Relaxed structures: P63/mmc Lu(0001) on Pm-3n V3Ge(111)

4 cells of Lu(0001) on 1 of V3Ge(111), with [1-210] along [10-1]; the film is strained by −4.4% and −4.4% in the plane and +2.9% along its normal. The learned potential PET-MAD placed the film on the substrate, for up to three pairs of terminations. DFT then relaxed up to 6 Å on each side of the interface, with the rest of the substrate held and the rest of the film rigid, and the same atoms of each slab alone.

The interface (Ge9Lu20V27), relaxed in r2SCAN+rVV10:
56
Lattice="6.6889 0 0 -3.3445 5.7928 0 0 0 38.4" pbc="T T F"
Ge 3.335 5.79 6.961
V 4.091 0.483 7.638
V 1.71 1.997 7.636
V 4.218 3.307 7.636
Ge -0.004 3.861 8.305
V 1.689 0.102 8.872
V 5.751 1.415 8.873
V 2.582 4.275 8.873
Ge 3.341 1.931 9.67
V 0.837 2.383 10.265
V -1.704 3.874 10.267
V 0.858 5.33 10.266
Ge 6.686 0 10.934
V 2.495 0.468 11.636
V 5.034 1.928 11.633
V 2.502 3.397 11.635
Ge 0 3.862 12.29
V 5.017 0 12.973
V 0.836 1.448 12.973
V -2.508 4.345 12.973
Ge 3.345 1.932 13.653
V -0.86 2.38 14.332
V 1.717 3.86 14.332
V -0.854 5.351 14.331
Ge 0.001 0.001 15.005
V 4.206 0.519 15.71
V 1.689 1.893 15.71
V 4.137 3.384 15.712
Ge 0 3.863 16.201
V -0.747 1.443 17.127
V 2.471 4.425 17.128
V -1.718 5.725 17.125
Ge 3.346 1.93 17.782
V 0.91 2.677 18.255
V -1.48 3.671 18.255
V 0.573 5.237 18.26
Lu 1.789 0.717 20.206
Lu 5.172 1.182 20.207
Lu 3.076 3.879 20.209
Lu 0.002 3.856 20.755
Lu 3.345 5.787 23.109
Lu 3.397 0.029 23.248
Lu 1.678 2.829 23.251
Lu 4.963 2.917 23.251
Lu 1.679 0.956 25.985
Lu 5.024 0.956 25.985
Lu 0.007 3.853 25.985
Lu 3.351 3.853 25.985
Lu 1.676 2.881 28.794
Lu 5.021 2.881 28.794
Lu 0.004 5.778 28.794
Lu 3.349 5.778 28.794
Lu 1.687 0.944 31.525
Lu 5.032 0.944 31.525
Lu 0.015 3.84 31.525
Lu 3.36 3.84 31.525

The strained slab of P63/mmc Lu(0001) alone (Lu20), relaxed in r2SCAN+rVV10:
20
Lattice="6.6889 0 0 -3.3445 5.7928 0 0 0 25.6" pbc="T T F"
Lu 1.685 0.949 7.165
Lu 5.029 0.949 7.165
Lu 0.012 3.846 7.165
Lu 3.357 3.846 7.165
Lu 1.677 2.885 9.982
Lu 5.021 2.885 9.982
Lu 0.004 5.781 9.982
Lu 3.349 5.781 9.982
Lu 1.674 0.957 12.802
Lu 5.019 0.957 12.802
Lu 0.002 3.853 12.802
Lu 3.346 3.853 12.802
Lu 1.672 2.882 15.612
Lu 5.016 2.882 15.612
Lu -0.001 5.778 15.612
Lu 3.344 5.778 15.612
Lu 1.683 0.944 18.342
Lu 5.027 0.944 18.342
Lu 0.01 3.84 18.342
Lu 3.355 3.84 18.342

The interface (Ge9Lu20V27), relaxed in r2SCAN+rVV10:
56
Lattice="6.6889 0 0 -3.3445 5.7928 0 0 0 38.4" pbc="T T F"
V 4.018 0.544 7.178
V 1.8 2.017 7.179
V 4.191 3.204 7.178
Ge -0.006 3.858 7.68
V 1.689 0.103 8.333
V 5.749 1.416 8.335
V 2.584 4.271 8.333
Ge 3.341 1.928 9.233
V 0.805 2.376 9.691
V -1.694 3.905 9.691
V 0.881 5.302 9.69
Ge 3.342 5.792 10.409
V 2.49 0.45 11.119
V 5.051 1.931 11.115
V 2.49 3.409 11.117
Ge -0.001 3.861 11.744
V 5.017 0 12.434
V 0.836 1.448 12.434
V -2.508 4.345 12.434
Ge 3.345 1.931 13.118
V -0.854 2.395 13.802
V 1.696 3.856 13.8
V -0.846 5.335 13.8
Ge 6.688 0 14.475
V 4.185 0.493 15.192
V 1.676 1.922 15.191
V 4.166 3.38 15.191
Ge -0.003 3.863 15.746
V -0.821 1.515 16.48
V 2.438 4.329 16.485
V -1.627 5.748 16.483
Ge 3.343 1.933 17.323
V 0.814 2.584 17.862
V -1.517 3.799 17.863
V 0.693 5.208 17.864
Ge 6.685 0.003 18.256
Lu 1.864 0.747 20.065
Lu 5.107 1.241 20.071
Lu 3.057 3.805 20.067
Lu -0.003 3.862 20.412
Lu 3.342 5.791 22.934
Lu 3.413 0.025 23.057
Lu 1.652 2.822 23.055
Lu 4.957 2.946 23.059
Lu 1.67 0.961 25.806
Lu 5.015 0.961 25.806
Lu -0.002 3.857 25.806
Lu 3.342 3.857 25.806
Lu 1.667 2.886 28.616
Lu 5.012 2.886 28.616
Lu -0.005 5.783 28.616
Lu 3.34 5.783 28.616
Lu 1.678 0.948 31.346
Lu 5.023 0.948 31.346
Lu 0.006 3.845 31.346
Lu 3.351 3.845 31.346
